Relaxed structures: In0.75Ga0.25As/Al0.125Ga0.875As0.1875Sb0.8125 on AlAs0.25Sb0.75(001)

Each layer is strained to the substrate's lattice, and an alloy is one quasirandom cell.

Bulk Al0.125Ga0.875As0.1875Sb0.8125, strained in its (001) plane (2 Al, 3 As, 14 Ga and 13 Sb atoms), relaxed in r2SCAN+rVV10:
32
Lattice="8.5419 0 0 0 8.5419 0 0 0 12.0391" pbc="T T T"
Al 0 0.118 0.657
Ga 8.541 4.172 0.672
Ga 4.272 0.004 0.807
Ga 4.272 4.266 0.803
Sb 2.086 0.019 2.281
Sb 6.456 0.016 2.286
Sb 2.083 4.251 2.278
Sb 6.457 4.251 2.283
Ga 2.038 2.136 3.838
Ga 6.504 2.134 3.844
Al 2.006 6.406 3.83
Ga 6.519 6.404 3.818
As 0.001 2.135 5.266
Sb 4.271 2.136 5.267
Sb 4.277 6.404 5.271
As 8.533 6.406 5.272
Ga 8.54 0.003 6.626
Ga 8.54 4.268 6.624
Ga 4.275 0.015 6.8
Ga 4.275 4.255 6.799
Sb 2.091 4.254 8.246
Sb 2.089 0.015 8.251
Sb 6.456 0.017 8.255
Sb 6.454 4.252 8.25
Ga 2.032 2.138 9.829
Ga 6.512 2.138 9.831
Ga 2.119 6.402 9.753
Ga 6.425 6.402 9.753
As -0.001 2.146 11.27
Sb 4.273 2.135 11.29
Sb 0.001 6.4 11.286
Sb 4.272 6.406 11.289

A superlattice of the two layers (4 Al, 29 As, 25 Ga, 19 In and 19 Sb atoms), relaxed in r2SCAN:
96
Lattice="8.5419 0 0 0 8.5419 0 0 0 35.7983" pbc="T T T"
In 0.005 4.275 0.634
In 0.006 8.54 0.629
Ga 4.272 4.289 0.738
In 4.271 8.513 0.735
As 2.224 4.294 2.125
As 6.324 4.28 2.109
As 2.12 8.519 2.21
As 6.428 8.533 2.194
In 2.186 2.155 3.672
In 6.361 2.156 3.671
In 2.18 6.387 3.745
In 6.369 6.386 3.696
As 0.001 2.149 5.114
As 8.523 6.398 5.181
As 4.275 2.137 5.286
As 4.301 6.408 5.339
Ga 4.289 4.249 6.646
Ga 4.288 0.026 6.656
In 8.515 0.03 6.658
In 8.517 4.246 6.657
As 2.244 0.004 8.037
As 2.237 4.268 8.009
As 6.287 0.104 8.126
As 6.299 4.177 8.098
In 2.19 2.152 9.548
Ga 6.331 2.16 9.543
In 2.202 6.391 9.544
In 6.345 6.395 9.544
As 8.432 2.138 10.882
As 0.002 6.412 10.977
As 4.364 2.228 11.06
As 4.275 6.313 11.149
In 4.292 0.022 12.526
In 8.515 0.03 12.47
In 8.52 4.247 12.464
Ga 4.295 4.251 12.508
As 2.231 4.244 13.889
As 6.312 4.268 13.939
As 2.123 0.022 13.993
As 6.416 0.001 14.045
In 2.171 2.164 15.505
In 6.371 2.165 15.519
In 2.165 6.376 15.457
In 6.38 6.376 15.517
As 0.003 2.165 17.006
As 0.016 6.377 16.992
As 4.268 2.139 17.105
As 4.257 6.402 17.08
Ga 0.006 4.273 18.341
Al 0.007 8.537 18.26
Ga 4.267 4.276 18.43
Ga 4.268 8.536 18.43
Sb 2.096 4.275 19.923
Sb 6.448 4.277 19.915
Sb 2.081 8.535 19.898
Sb 6.462 8.532 19.891
Ga 2.029 2.127 21.434
Ga 6.517 2.126 21.431
Al 2.02 6.412 21.479
Ga 6.503 6.411 21.457
As 0.001 2.132 22.872
Sb 4.274 2.129 22.857
Sb 4.278 6.406 22.917
As 8.529 6.407 22.892
Ga 8.539 0.004 24.238
Ga 8.539 4.264 24.238
Ga 4.276 0.026 24.414
Ga 4.276 4.238 24.409
Sb 2.09 0.017 25.857
Sb 6.456 0.02 25.863
Sb 2.091 4.248 25.857
Sb 6.455 4.245 25.863
Ga 2.031 2.131 27.437
Ga 6.516 2.132 27.44
Ga 2.117 6.404 27.357
Ga 6.429 6.404 27.357
As 0.001 2.131 28.875
Sb 4.275 2.132 28.889
Sb 0.001 6.41 28.894
Sb 4.273 6.409 28.887
Al 0.002 0.12 30.328
Ga 0.001 4.164 30.29
Ga 4.273 0.005 30.445
Ga 4.272 4.266 30.431
Sb 2.103 0.026 31.937
Sb 6.441 0.025 31.943
Sb 6.464 4.244 31.894
Sb 2.079 4.25 31.889
Al 2.011 6.39 33.45
Ga 6.522 6.385 33.433
Ga 2.056 2.16 33.478
Ga 6.489 2.157 33.494
As 0.008 2.14 34.873
Sb 4.267 2.221 34.94
Sb 4.279 6.309 34.865
As 8.538 6.405 34.864
